Relaxed structures from a DFT study of interstitial H in amorphous In-Ga-Zn oxide (In:Ga:Zn = 2:1:2)

They can include metastable forms and reference structures, such as a clean host or a free molecule. Learned potentials proposed many of the starting structures, and made any amorphous part.

A periodic cell (Ga14HIn28O91Zn28, charge +1), relaxed in r2SCAN:
162
Lattice="12.7228 0 0 0 12.7228 0 0 0 12.7228" pbc="T T T"
Zn 8.883 0.825 0.135
Zn 5.864 5.599 0.057
O 4.9 9.125 0.171
In 8.08 3.684 0.347
Zn 0.987 6.761 0.306
Ga 4.731 11.153 0.28
O 5.267 0.599 0.418
Ga 1.934 12.633 0.417
O 12.572 2.543 0.508
O 3.322 3.858 0.484
Ga 1.656 2.872 0.643
In 8.515 6.98 0.574
O 7.745 9.108 0.552
Zn 1.435 9.679 0.7
O 2.957 11.126 0.753
O 7.989 11.999 0.874
O 6.123 3.947 1.045
O 12.464 8.126 1.12
Ga 11.43 12.266 1.104
O 9.261 5.105 1.214
O 2.572 1.379 1.318
In 4.672 2.443 1.333
O 10.566 10.566 1.317
Ga 8.68 10.454 1.44
O 6.489 6.75 1.523
O 0.492 12.071 1.455
O 7.957 1.926 1.652
O 2.407 6.82 1.667
Zn 3.063 5.068 2.009
In 5.921 8.783 2.001
O 5.458 10.993 2.034
In 6.541 0.195 2.134
O 10.592 0.758 2.176
Zn 11.785 2.419 2.221
O 1.495 3.891 2.334
O 9.632 7.599 2.365
Ga 11.476 7.82 2.619
O 1.766 9.569 2.724
Zn 3.599 10.735 2.914
In 9.851 5.363 3.139
Ga 2.604 7.944 3.072
O 5.141 1.58 3.225
Zn 1.179 12.694 3.173
O 8.675 10.303 3.29
In 9.137 1.754 3.371
O 10.562 3.401 3.413
O 4.311 5.039 3.436
O 11.755 6.201 3.407
O 4.235 8.75 3.42
In 6.249 5.853 3.468
O 0.276 1.661 3.711
Zn 10.587 10.835 3.71
O 6.819 8.033 3.783
Zn 8.702 8.342 3.929
O 11.63 9.099 3.938
O 7.566 0.4 3.989
Ga 1.344 3.162 3.973
O 2.834 12.112 4.031
O 12.275 11.774 4.071
O 8.071 5.229 4.204
Zn 0.62 10.149 4.152
Zn 3.619 1.145 4.49
O 2.013 7.135 4.7
Zn 0.311 6.081 4.798
Zn 6.278 1.729 4.939
Zn 3.508 5.515 5.1
O 5.901 10.663 5.108
In 7.849 11.349 5.053
O 2.6 2.642 5.196
O 0.339 4.206 5.165
In 11.919 0.705 5.305
O 10.045 1.552 5.256
Zn 11.177 3.442 5.37
In 5.562 8.553 5.365
O 5.31 6.369 5.488
O 9.422 7.764 5.582
O 9.823 10.787 5.608
O 7.46 2.853 5.893
Zn 8.342 4.57 6.035
In 11.101 8.92 6.006
O 4.903 0.809 6.05
O 0.609 9.777 6.115
In 4.347 11.417 6.271
H 11.241 6.3 6.377
O 12.013 6.922 6.446
O 10.227 4.65 6.538
In 2.039 8.336 6.457
O 3.886 9.214 6.556
Zn 8.719 1.7 6.746
O 2.626 5.21 6.784
O 12.294 2.252 6.907
O 8.056 12.521 6.881
In 1.382 3.432 6.974
Zn 8.298 7.416 7.035
O 11.803 12.357 7.05
O 6.698 8.581 7.214
In 5.615 5.368 7.287
O 2.775 12.239 7.26
O 7.63 5.682 7.625
In 0.928 11.487 7.594
In 9.922 11.49 7.643
In 4.17 1.525 7.919
O 10.682 9.554 7.912
O 5.019 3.561 8.006
O 5.359 11.084 8.191
O 9.878 1.957 8.301
Zn 12.591 6.635 8.332
O 1.657 7.514 8.338
Ga 6.883 12.133 8.294
In 10.728 3.914 8.438
O 0.048 4.718 8.372
Ga 2.84 6.019 8.442
O 4.508 6.729 8.396
Ga 11.702 1.166 8.478
O 2.374 2.434 8.53
In 4.938 8.789 8.565
O 6.198 1.018 8.873
Zn 7.703 9.182 8.944
O 8.996 7.69 9.049
O 8.204 11.021 9.024
O 0.599 0.406 9.088
Zn 6.397 3.063 9.227
O 0.389 10.349 9.192
O 10.705 12.44 9.419
O 8.128 3.695 9.486
Ga 10.487 8.745 9.519
O 3.352 9.565 9.713
Zn 3.992 11.349 9.747
In 8.274 5.764 9.802
O 3.755 0.523 9.905
O 2.421 5.145 9.945
O 10.348 5.306 9.949
O 11.992 7.668 9.926
O 11.851 2.616 9.967
Ga 2.003 1.234 10.067
Zn 8.914 2.046 10.121
O 6.355 8.529 10.109
In 1.389 8.92 10.206
In 0.649 4.091 10.328
Zn 9.242 11.768 10.619
In 12.397 11.771 10.633
O 10.198 10.024 10.84
O 7.994 0.512 10.987
O 5.429 2.845 10.971
In 5.797 0.741 11.055
In 3.802 4.111 11.114
Ga 11.285 6.307 11.138
O 1.961 2.753 11.301
O 5.463 11.311 11.312
O 1.415 0.04 11.439
O 4.495 6.033 11.618
Zn 6.472 9.491 11.687
Zn 11.382 2.061 11.809
O 0.054 5.517 11.828
O 7.652 5.662 11.795
O 0.23 10.15 11.921
O 9.481 2.533 11.999
Zn 3.857 7.727 12.041
O 1.999 8.154 12.026
O 11.025 0.042 12.097
O 10.191 7.431 12.065
In 11.2 9.218 12.512

A periodic cell (Ga14HIn28O91Zn28, charge +1), relaxed in HSE06:
162
Lattice="12.7228 0 0 0 12.7228 0 0 0 12.7228" pbc="T T T"
Zn 5.902 5.609 0.041
Zn 8.869 0.835 0.16
O 4.89 9.13 0.188
Zn 0.962 6.776 0.311
Ga 4.723 11.165 0.296
O 5.276 0.608 0.416
In 8.096 3.675 0.378
Ga 1.922 12.628 0.404
O 12.568 2.569 0.518
O 3.32 3.829 0.51
In 8.519 6.993 0.572
O 7.734 9.113 0.571
Ga 1.651 2.863 0.665
Zn 1.41 9.686 0.704
O 2.947 11.129 0.749
O 6.122 3.899 0.94
O 7.981 12.003 0.896
O 12.442 8.142 1.122
Ga 11.412 12.264 1.085
O 9.242 5.118 1.219
O 2.556 1.363 1.313
In 4.677 2.43 1.332
O 10.548 10.569 1.288
O 0.472 12.074 1.431
O 6.494 6.752 1.538
Ga 8.672 10.458 1.452
O 7.955 1.935 1.688
O 2.391 6.819 1.674
Zn 3.067 5.07 2.017
In 5.908 8.785 2.003
O 5.452 11.001 2.038
In 6.539 0.196 2.139
O 10.563 0.766 2.138
Zn 11.757 2.415 2.222
O 1.509 3.884 2.35
O 9.625 7.601 2.363
Ga 11.462 7.827 2.62
O 1.751 9.56 2.73
Zn 3.578 10.735 2.906
In 9.842 5.365 3.132
Ga 2.597 7.946 3.074
Zn 1.16 12.709 3.143
O 5.14 1.576 3.215
O 8.684 10.308 3.3
In 9.13 1.746 3.398
O 10.531 3.407 3.414
O 4.332 5.08 3.435
O 11.735 6.208 3.405
O 4.225 8.755 3.413
In 6.25 5.902 3.492
O 0.256 1.667 3.711
Zn 10.586 10.832 3.733
O 6.799 8.063 3.787
Zn 8.692 8.336 3.927
O 7.567 0.375 3.983
Ga 1.336 3.154 3.98
O 11.618 9.093 3.951
O 2.807 12.123 3.995
O 12.273 11.779 4.066
O 8.074 5.295 4.206
Zn 0.609 10.15 4.164
Zn 3.616 1.12 4.496
O 2.007 7.144 4.708
Zn 0.295 6.082 4.799
Zn 6.279 1.707 4.945
Zn 3.515 5.543 5.103
In 7.858 11.35 5.06
O 10.094 1.524 5.239
O 2.581 2.617 5.194
O 0.346 4.205 5.168
O 5.921 10.662 5.153
In 11.955 0.695 5.316
Zn 11.185 3.433 5.36
In 5.566 8.565 5.381
O 5.311 6.391 5.504
O 9.4 7.786 5.595
O 9.816 10.781 5.622
O 7.574 2.817 5.755
Zn 8.354 4.569 6.02
In 11.085 8.907 6.009
O 4.902 0.797 6.059
O 0.611 9.764 6.123
In 4.376 11.404 6.317
H 11.232 6.283 6.384
O 11.991 6.913 6.445
O 10.242 4.635 6.541
In 2.046 8.347 6.458
O 3.892 9.2 6.565
Zn 8.768 1.686 6.729
O 2.639 5.193 6.787
O 12.314 2.246 6.912
O 8.076 12.52 6.885
In 1.401 3.419 6.967
O 11.82 12.352 7.049
Zn 8.29 7.411 7.052
O 6.677 8.558 7.233
O 2.761 12.2 7.22
In 5.619 5.395 7.295
O 7.632 5.663 7.618
In 0.928 11.479 7.601
In 9.942 11.48 7.643
In 4.198 1.536 7.921
O 5.093 3.533 7.886
O 10.692 9.549 7.908
O 5.386 11.08 8.203
O 9.893 1.981 8.311
Zn 12.598 6.636 8.322
O 1.666 7.508 8.324
Ga 6.905 12.136 8.297
In 10.776 3.913 8.425
O 0.075 4.717 8.378
Ga 2.832 6.003 8.44
O 4.502 6.71 8.419
Ga 11.712 1.169 8.482
O 2.401 2.423 8.506
In 4.927 8.765 8.577
O 6.21 1.008 8.88
Zn 7.688 9.188 8.95
O 8.223 11.022 9.014
O 0.608 0.412 9.086
O 8.984 7.69 9.054
Zn 6.37 3.069 9.224
O 0.403 10.357 9.201
O 10.722 12.436 9.403
O 8.088 3.702 9.534
Ga 10.478 8.743 9.513
O 3.346 9.563 9.692
In 8.296 5.751 9.8
Zn 4.019 11.338 9.752
O 3.76 0.514 9.874
O 2.436 5.12 9.939
O 10.359 5.302 9.925
O 11.981 7.668 9.911
O 11.866 2.626 9.971
Ga 2.021 1.239 10.054
Zn 8.91 2.068 10.137
O 6.334 8.563 10.114
In 1.397 8.93 10.204
In 0.658 4.095 10.335
Zn 9.259 11.782 10.608
In 12.417 11.783 10.629
O 10.179 10.008 10.835
O 5.354 2.822 10.913
O 7.995 0.52 11
In 5.795 0.746 11.052
Ga 11.282 6.312 11.12
In 3.783 4.115 11.159
O 1.956 2.753 11.299
O 5.449 11.325 11.332
O 1.434 0.037 11.423
O 4.46 6.022 11.679
Zn 6.452 9.496 11.705
Zn 11.384 2.069 11.815
O 0.049 5.526 11.809
O 7.67 5.716 11.783
O 0.214 10.155 11.912
O 9.479 2.538 12.022
O 1.978 8.161 12.017
O 11.04 0.042 12.075
O 10.206 7.427 12.074
Zn 3.83 7.72 12.091
In 11.192 9.225 12.497

A periodic cell (Ga14HIn28O91Zn28, charge +1), relaxed in r2SCAN:
162
Lattice="12.7228 0 0 0 12.7228 0 0 0 12.7228" pbc="T T T"
Zn 5.824 5.672 0.045
Zn 8.863 0.835 0.156
O 4.943 9.132 0.152
In 8.037 3.707 0.344
Zn 0.984 6.738 0.307
Ga 4.732 11.098 0.279
O 5.252 0.631 0.416
Ga 1.927 12.614 0.41
O 12.532 2.58 0.523
O 3.299 3.852 0.491
Ga 1.631 2.86 0.638
In 8.535 6.957 0.597
O 7.776 9.099 0.569
Zn 1.445 9.626 0.686
O 2.95 11.107 0.72
O 7.987 12.001 0.9
O 6.074 3.981 1.006
O 12.425 8.089 1.138
Ga 11.402 12.282 1.11
O 2.537 1.364 1.327
O 9.253 5.07 1.268
O 10.559 10.578 1.324
In 4.658 2.458 1.35
O 0.465 12.1 1.442
O 6.506 6.75 1.531
Ga 8.682 10.456 1.466
O 7.893 1.947 1.652
O 2.303 6.79 1.738
Zn 3.049 5.082 2.004
In 5.914 8.771 2.003
O 5.438 10.99 2.041
In 6.5 0.178 2.121
O 10.55 0.827 2.13
Zn 11.762 2.465 2.247
O 1.495 3.871 2.331
O 9.629 7.572 2.404
Ga 11.477 7.798 2.664
O 1.748 9.585 2.704
Zn 3.567 10.733 2.903
Zn 1.154 0.044 3.129
Ga 2.583 7.963 3.075
O 5.115 1.561 3.227
In 9.812 5.356 3.201
In 9.076 1.745 3.346
O 8.669 10.281 3.313
O 4.288 5.016 3.443
O 4.229 8.761 3.398
In 6.212 5.849 3.464
O 11.723 6.175 3.485
O 10.541 3.361 3.568
O 0.262 1.731 3.723
O 6.801 8.026 3.802
Zn 10.573 10.806 3.774
O 7.554 0.353 3.962
Ga 1.427 3.177 3.979
Zn 8.684 8.329 3.961
O 11.662 9.104 3.965
O 12.203 11.849 4.033
O 2.768 12.109 3.996
Zn 0.632 10.254 4.134
O 8.01 5.174 4.21
Zn 3.615 1.074 4.517
O 2.098 7.159 4.707
Zn 6.253 1.666 4.918
Zn 0.298 6.232 4.879
Zn 3.459 5.625 5.079
O 5.863 10.628 5.135
In 7.813 11.317 5.067
O 2.592 2.563 5.237
O 0.536 4.332 5.174
In 11.974 0.761 5.321
O 9.919 1.293 5.294
Zn 11.441 3.775 5.358
In 5.499 8.53 5.372
O 5.296 6.369 5.486
O 9.447 7.683 5.58
O 9.776 10.726 5.643
H 9.917 2.191 5.666
O 7.51 2.744 5.834
O 4.931 0.72 6.034
Zn 8.258 4.525 6.035
In 11.121 8.833 6.032
O 0.746 10.041 6.072
In 4.318 11.339 6.324
O 12.573 7.333 6.446
O 10.115 4.383 6.525
In 1.846 8.35 6.501
O 3.815 9.148 6.623
O 2.739 5.196 6.845
O 12.287 2.31 6.851
O 7.984 12.435 6.93
In 1.459 3.445 7.008
Zn 8.268 7.36 7
Zn 8.347 1.641 7.1
O 11.777 12.411 7.057
O 6.696 8.562 7.208
In 5.541 5.303 7.251
O 2.814 12.32 7.273
O 7.576 5.636 7.601
In 9.92 11.456 7.643
In 0.946 11.564 7.585
In 4.152 1.423 7.903
O 5.073 3.427 7.863
O 10.74 9.548 7.929
O 9.823 1.911 8.323
O 0.027 4.727 8.348
Zn 12.625 6.653 8.26
O 5.305 10.996 8.261
In 10.711 3.891 8.443
Ga 6.843 12.015 8.364
Ga 11.665 1.148 8.484
Ga 2.874 6.048 8.493
O 4.588 6.65 8.502
O 1.743 7.541 8.473
O 2.404 2.409 8.556
In 4.939 8.723 8.575
O 6.22 0.96 8.861
Zn 7.704 9.121 8.936
O 9.001 7.645 9.018
O 0.585 0.438 9.086
O 8.207 10.96 9.069
Zn 6.333 3.054 9.226
O 0.538 10.389 9.201
O 10.709 12.396 9.42
O 8.077 3.665 9.474
Ga 10.474 8.717 9.518
In 8.242 5.74 9.795
O 3.755 0.443 9.932
O 2.416 5.089 9.931
O 11.98 7.639 9.899
Zn 4.016 11.246 9.884
O 11.813 2.61 9.951
O 10.309 5.264 9.961
O 3.484 9.388 10.002
Ga 2.016 1.22 10.083
O 6.374 8.493 10.137
Zn 8.888 2.054 10.17
In 1.366 8.872 10.238
In 0.633 4.079 10.316
In 12.406 11.745 10.631
Zn 9.255 11.757 10.641
O 10.2 9.995 10.847
O 5.379 2.84 10.937
O 7.991 0.5 11.007
In 5.784 0.742 11.064
Ga 11.274 6.29 11.113
In 3.79 4.15 11.156
O 1.928 2.739 11.315
O 5.518 11.31 11.338
O 1.403 0.026 11.435
O 4.44 6.097 11.626
Zn 3.909 7.921 11.711
Zn 6.551 9.485 11.698
Zn 11.363 2.061 11.819
O 0.042 5.505 11.809
O 7.645 5.649 11.806
O 0.212 10.122 11.923
O 9.459 2.545 12.024
O 11.014 0.04 12.088
O 10.181 7.406 12.058
O 1.997 8.129 12.06
In 11.184 9.199 12.536

A periodic cell (Ga14HIn28O91Zn28, charge +1), relaxed in HSE06:
162
Lattice="12.7228 0 0 0 12.7228 0 0 0 12.7228" pbc="T T T"
Zn 5.869 5.696 0.036
Zn 8.863 0.861 0.199
O 4.947 9.13 0.153
Zn 0.967 6.762 0.31
Ga 4.727 11.082 0.277
O 5.264 0.659 0.408
In 8.062 3.731 0.371
Ga 1.953 12.619 0.38
O 12.547 2.627 0.522
O 3.291 3.851 0.527
In 8.553 6.973 0.615
O 7.771 9.112 0.59
Ga 1.638 2.862 0.675
Zn 1.426 9.64 0.682
O 2.954 11.106 0.727
O 6.081 3.962 0.911
O 7.979 12.016 0.919
Ga 11.415 12.276 1.048
O 12.408 8.111 1.141
O 2.541 1.36 1.312
In 4.683 2.471 1.337
O 9.234 5.094 1.315
O 10.552 10.594 1.261
O 0.473 12.125 1.395
Ga 8.688 10.476 1.467
O 6.518 6.759 1.554
O 7.872 1.973 1.654
O 2.3 6.798 1.738
O 10.52 0.859 1.978
Zn 3.042 5.09 2.044
In 5.903 8.774 2.008
O 5.433 10.992 2.029
In 6.476 0.181 2.112
Zn 11.743 2.478 2.233
O 1.507 3.864 2.368
O 9.621 7.591 2.412
Ga 11.465 7.808 2.667
O 1.735 9.583 2.703
Zn 3.541 10.742 2.885
Zn 1.146 0.057 3.097
Ga 2.577 7.97 3.078
O 5.131 1.607 3.218
In 9.794 5.362 3.244
In 9.087 1.719 3.288
O 8.694 10.317 3.313
O 4.221 8.774 3.391
O 4.317 5.065 3.452
In 6.228 5.892 3.503
O 11.694 6.189 3.493
O 10.502 3.351 3.566
O 0.224 1.728 3.718
O 6.787 8.053 3.811
Zn 10.585 10.814 3.821
O 7.524 0.351 3.926
Ga 1.373 3.174 4.009
Zn 8.674 8.37 3.952
O 11.654 9.096 3.99
O 12.217 11.852 4.012
O 2.771 12.148 3.954
Zn 0.626 10.249 4.15
O 7.993 5.144 4.241
Zn 3.63 1.102 4.49
O 2.083 7.163 4.707
Zn 6.316 1.657 4.935
Zn 0.262 6.203 4.905
O 9.953 1.024 5.069
Zn 3.465 5.661 5.087
In 7.846 11.368 5.067
O 2.546 2.548 5.247
O 0.454 4.299 5.196
O 5.905 10.642 5.185
In 11.99 0.747 5.324
Zn 11.333 3.65 5.39
In 5.512 8.558 5.39
O 5.297 6.401 5.506
O 9.399 7.657 5.564
H 9.433 1.514 5.719
O 9.762 10.658 5.661
O 7.686 2.614 5.875
O 4.943 0.741 6.019
In 11.058 8.775 6.029
Zn 8.315 4.441 6.061
O 0.854 10.078 6.068
In 4.342 11.348 6.337
O 12.573 7.361 6.443
In 1.856 8.356 6.495
O 10.17 4.539 6.571
O 3.833 9.153 6.631
O 2.72 5.197 6.841
O 12.234 2.308 6.864
O 8.042 12.436 6.931
In 1.426 3.46 7
Zn 8.252 7.316 7.007
O 11.806 12.406 7.051
O 6.678 8.525 7.231
In 5.551 5.344 7.26
O 2.835 12.331 7.254
Zn 8.014 1.705 7.517
O 7.575 5.593 7.613
In 9.946 11.442 7.623
In 0.974 11.579 7.578
In 4.145 1.462 7.837
O 5.126 3.427 7.778
O 10.748 9.528 7.918
Zn 12.629 6.664 8.25
O 5.33 11.014 8.254
Ga 6.886 11.976 8.336
O 9.802 1.956 8.374
In 10.767 3.89 8.422
O 0.062 4.733 8.364
Ga 11.651 1.148 8.497
O 2.41 2.419 8.511
Ga 2.858 6.037 8.489
O 4.57 6.643 8.513
O 1.75 7.547 8.462
In 4.926 8.715 8.581
O 6.414 1.009 8.771
Zn 7.697 9.1 8.937
O 8.996 7.625 9.022
O 0.6 0.462 9.083
O 8.23 10.938 9.064
O 0.565 10.406 9.188
Zn 6.207 3.143 9.304
O 10.732 12.378 9.387
O 7.978 3.66 9.54
Ga 10.465 8.711 9.508
O 3.849 0.496 9.837
In 8.27 5.717 9.798
O 2.427 5.079 9.935
O 11.963 7.63 9.886
Zn 4.044 11.274 9.861
Ga 2.071 1.239 10.049
O 11.839 2.621 9.951
O 10.315 5.23 9.961
O 3.478 9.423 9.971
O 6.349 8.53 10.138
Zn 8.899 2.105 10.228
In 1.387 8.893 10.218
In 0.644 4.082 10.33
Zn 9.284 11.77 10.615
In 12.47 11.769 10.609
O 10.171 9.967 10.839
O 5.282 2.805 10.946
O 8.007 0.514 11.04
In 5.824 0.747 11.068
Ga 11.269 6.286 11.098
In 3.756 4.169 11.214
O 1.939 2.733 11.306
O 5.505 11.338 11.346
O 1.546 12.692 11.37
O 4.444 6.091 11.65
Zn 3.893 7.905 11.748
Zn 6.557 9.488 11.711
Zn 11.382 2.076 11.822
O 0.043 5.516 11.794
O 7.684 5.686 11.81
O 0.206 10.129 11.9
O 11.102 0.047 12.019
O 1.984 8.142 12.038
O 9.478 2.571 12.06
O 10.202 7.395 12.076
In 11.185 9.202 12.507

A periodic cell (Ga14HIn28O91Zn28, charge -1), relaxed in r2SCAN:
162
Lattice="12.7228 0 0 0 12.7228 0 0 0 12.7228" pbc="T T T"
Zn 5.937 5.689 0.003
O 4.893 9.021 0.176
Ga 4.592 10.914 0.225
Zn 8.905 0.87 0.288
Zn 0.943 6.795 0.31
Ga 1.829 12.628 0.336
In 8.127 3.719 0.402
O 2.824 11.103 0.416
O 5.286 0.911 0.467
O 12.513 2.615 0.539
O 3.346 3.765 0.565
In 8.573 7.007 0.621
O 7.732 9.132 0.569
Ga 1.624 2.842 0.71
Zn 1.343 9.72 0.677
O 7.914 12.021 0.889
O 12.392 8.116 1.087
Ga 11.364 12.281 1.079
O 6.224 4.16 1.197
O 9.316 5.123 1.277
O 10.504 10.594 1.251
O 2.345 1.279 1.436
O 0.414 12.002 1.387
In 4.831 2.666 1.543
O 6.528 6.816 1.507
O 2.619 6.906 1.491
Ga 8.648 10.492 1.456
O 7.879 2.002 1.731
O 10.424 0.851 1.989
Zn 3.042 5.124 1.988
O 5.29 10.993 1.988
In 6.415 0.17 2.095
In 5.875 8.786 2.053
Zn 11.641 2.449 2.224
O 1.48 3.969 2.335
O 9.693 7.639 2.372
O 1.814 9.696 2.648
Ga 11.588 7.781 2.714
Zn 1.202 0.12 3.008
Ga 2.401 7.933 3.075
Zn 3.578 10.685 3.066
In 9.778 5.359 3.247
H 0.751 7.464 3.174
O 5.086 1.594 3.299
O 8.662 10.303 3.299
O 4.315 4.877 3.397
In 6.213 5.792 3.374
O 4.154 8.708 3.42
In 8.972 1.783 3.513
O 10.511 3.355 3.591
O 11.61 6.162 3.601
O 0.233 1.76 3.656
O 6.793 8.033 3.799
Zn 10.548 10.865 3.828
O 7.42 0.273 3.927
Zn 8.689 8.337 3.904
O 12.214 11.86 3.944
Ga 1.347 3.221 3.971
O 11.626 9.156 3.98
O 2.751 12.147 4.009
Zn 0.628 10.284 4.086
O 7.98 5.211 4.222
Zn 3.582 1.103 4.543
Zn 0.39 6.269 4.798
O 2.305 7.067 4.832
Zn 6.26 1.602 4.989
O 9.933 0.939 5.135
Zn 3.521 5.521 5.072
O 5.834 10.6 5.096
In 7.797 11.308 5.062
In 11.94 0.756 5.241
O 2.547 2.603 5.209
O 0.481 4.357 5.191
Zn 11.358 3.692 5.392
O 5.333 6.305 5.442
In 5.46 8.482 5.359
O 7.768 2.664 5.457
O 9.382 7.61 5.534
O 9.718 10.607 5.658
Zn 8.268 4.478 6.025
In 11.045 8.737 5.992
O 0.943 10.099 6.001
O 4.907 0.732 6.062
O 12.612 7.367 6.405
In 4.368 11.33 6.371
In 1.9 8.353 6.495
Zn 8.863 1.583 6.649
O 10.122 4.491 6.572
O 3.863 9.153 6.651
O 12.296 2.306 6.81
O 2.858 5.107 6.91
O 8.005 12.484 6.882
In 1.444 3.461 6.995
Zn 8.209 7.313 6.964
O 11.816 12.386 6.999
O 6.672 8.534 7.196
In 5.499 5.299 7.255
O 2.903 12.296 7.411
In 0.991 11.567 7.543
O 7.548 5.584 7.587
In 9.955 11.434 7.594
O 5.242 3.341 7.733
O 10.759 9.511 7.886
In 4.174 1.439 7.952
Zn 12.632 6.672 8.217
O 9.887 1.917 8.269
O 5.406 11.042 8.257
Ga 6.917 12.106 8.347
Ga 11.69 1.149 8.408
O 0.047 4.742 8.354
In 10.707 3.901 8.459
Ga 2.885 6.036 8.53
O 4.599 6.65 8.535
O 1.759 7.525 8.463
O 2.424 2.463 8.566
In 4.926 8.742 8.614
O 6.181 0.956 8.949
Zn 7.705 9.161 8.869
O 0.61 0.461 9.002
O 8.984 7.642 8.974
O 8.254 10.99 9.019
O 0.481 10.39 9.137
Zn 6.438 3.007 9.174
O 10.711 12.411 9.362
O 8.167 3.664 9.468
Ga 10.467 8.705 9.481
In 8.264 5.743 9.78
O 3.397 9.609 9.758
Zn 4.022 11.383 9.782
O 11.971 7.633 9.859
O 3.734 0.544 10.021
O 11.847 2.623 9.956
O 2.438 5.099 9.989
O 10.327 5.273 9.974
Ga 1.976 1.273 10.065
O 6.409 8.539 10.108
Zn 8.915 2.028 10.165
In 1.435 8.944 10.185
In 0.632 4.114 10.338
In 12.367 11.745 10.566
Zn 9.266 11.783 10.63
O 10.183 10 10.789
O 5.472 2.912 10.908
O 8.014 0.511 11.029
Ga 11.283 6.324 11.099
In 5.804 0.781 11.151
In 3.787 4.063 11.197
O 1.223 0.179 11.409
O 1.934 2.777 11.354
O 5.488 11.334 11.404
O 4.44 5.987 11.708
Zn 6.504 9.454 11.705
Zn 11.391 2.033 11.809
O 0.03 5.53 11.832
O 7.708 5.662 11.806
O 0.171 10.138 11.853
O 10.993 0.028 12.037
O 9.48 2.544 12.038
O 10.155 7.436 12.003
O 1.923 8.168 12.015
Zn 3.688 7.562 12.389
In 11.147 9.224 12.498

A periodic cell (Ga14HIn28O91Zn28, charge -1), relaxed in HSE06:
162
Lattice="12.7228 0 0 0 12.7228 0 0 0 12.7228" pbc="T T T"
O 4.878 9.021 0.193
Ga 4.579 10.914 0.243
Zn 8.893 0.87 0.296
Zn 0.916 6.804 0.312
Ga 1.802 12.608 0.328
In 8.155 3.713 0.403
O 2.813 11.097 0.428
O 5.308 0.889 0.468
O 12.516 2.627 0.541
O 3.356 3.723 0.587
In 8.575 7.015 0.614
O 7.712 9.131 0.588
Ga 1.626 2.827 0.727
Zn 1.319 9.719 0.685
O 7.911 12.018 0.91
O 6.24 4.114 1.07
O 12.376 8.131 1.099
Ga 11.348 12.263 1.054
O 10.483 10.584 1.212
O 9.312 5.135 1.26
O 2.305 1.248 1.432
O 0.391 11.979 1.377
In 4.883 2.651 1.507
O 6.532 6.804 1.529
O 2.598 6.893 1.501
Ga 8.641 10.485 1.465
O 7.895 2.009 1.745
O 10.424 0.833 1.975
Zn 3.067 5.108 1.989
O 5.287 10.99 1.993
In 6.416 0.155 2.104
In 5.863 8.776 2.052
Zn 11.635 2.426 2.219
O 1.499 3.959 2.341
O 9.677 7.644 2.365
Ga 11.564 7.788 2.717
O 1.802 9.677 2.663
Zn 1.186 0.122 2.992
Ga 2.404 7.928 3.078
Zn 3.56 10.681 3.063
In 9.769 5.348 3.22
H 0.739 7.437 3.185
O 5.097 1.607 3.279
O 8.67 10.315 3.307
O 4.348 4.947 3.403
In 6.221 5.866 3.432
O 4.158 8.708 3.415
In 8.974 1.778 3.516
O 10.495 3.358 3.573
O 11.57 6.176 3.613
O 0.218 1.764 3.666
O 6.778 8.054 3.81
O 7.422 0.271 3.927
Zn 8.684 8.345 3.902
Zn 10.552 10.871 3.856
Ga 1.339 3.217 3.971
O 11.613 9.152 3.997
O 12.222 11.861 3.959
O 2.743 12.157 3.985
Zn 0.624 10.279 4.109
O 7.988 5.229 4.214
Zn 3.589 1.098 4.533
Zn 0.381 6.282 4.789
O 2.311 7.093 4.841
Zn 6.262 1.61 4.983
O 9.953 0.956 5.126
Zn 3.534 5.559 5.086
O 5.854 10.608 5.134
In 7.803 11.324 5.07
In 11.948 0.753 5.247
O 2.535 2.594 5.2
O 0.485 4.364 5.182
O 7.782 2.663 5.447
Zn 11.363 3.699 5.367
In 5.464 8.505 5.378
O 5.346 6.33 5.482
O 9.354 7.636 5.55
O 9.707 10.619 5.67
Zn 8.289 4.478 6.014
In 11.027 8.718 5.994
O 0.985 10.107 6.014
O 4.907 0.736 6.062
O 12.613 7.384 6.4
In 4.388 11.332 6.399
In 1.908 8.36 6.5
Zn 8.882 1.589 6.647
O 10.14 4.476 6.573
O 3.871 9.156 6.658
O 12.307 2.308 6.809
O 2.852 5.104 6.907
O 8.019 12.496 6.885
In 1.457 3.453 6.981
Zn 8.195 7.319 6.989
O 11.831 12.387 6.997
O 6.656 8.531 7.214
In 5.513 5.301 7.274
O 2.906 12.294 7.392
In 1.003 11.569 7.548
O 7.555 5.572 7.586
In 9.971 11.428 7.594
O 5.236 3.346 7.716
In 4.173 1.437 7.948
O 10.759 9.505 7.875
Zn 12.645 6.676 8.208
O 9.905 1.94 8.28
O 5.426 11.047 8.26
Ga 6.931 12.117 8.344
Ga 11.7 1.147 8.405
In 10.772 3.896 8.436
O 0.077 4.744 8.356
O 2.424 2.445 8.541
Ga 2.883 6.021 8.527
O 4.595 6.637 8.54
O 1.771 7.522 8.458
In 4.918 8.723 8.617
Zn 7.69 9.173 8.885
O 0.614 0.457 9.001
O 6.175 0.948 8.954
O 8.969 7.645 8.983
O 8.266 10.998 9.004
O 0.502 10.394 9.14
Zn 6.389 3.005 9.191
O 10.726 12.403 9.347
O 8.103 3.666 9.52
Ga 10.459 8.702 9.469
O 3.399 9.606 9.74
In 8.283 5.725 9.768
O 11.952 7.624 9.838
Zn 4.05 11.374 9.782
O 10.333 5.259 9.94
O 3.729 0.534 10.004
O 11.873 2.633 9.955
O 2.454 5.078 9.983
Ga 1.983 1.273 10.058
O 6.384 8.569 10.112
Zn 8.908 2.047 10.171
In 1.452 8.951 10.18
In 0.648 4.117 10.341
In 12.38 11.746 10.554
Zn 9.281 11.792 10.617
O 10.167 9.981 10.78
O 5.408 2.877 10.9
O 8.009 0.514 11.033
In 5.799 0.773 11.149
Ga 11.274 6.317 11.073
In 3.775 4.062 11.229
O 1.226 0.172 11.397
O 1.935 2.776 11.352
O 5.467 11.337 11.423
Zn 6.477 9.456 11.72
Zn 11.402 2.035 11.809
O 0.024 5.536 11.806
O 7.727 5.721 11.783
O 4.413 5.972 11.758
O 0.158 10.137 11.84
O 11 0.023 12.015
O 9.487 2.543 12.043
O 10.175 7.426 12.013
O 1.905 8.167 12.006
Zn 3.662 7.556 12.422
In 11.146 9.219 12.478
Zn 5.968 5.704 12.7
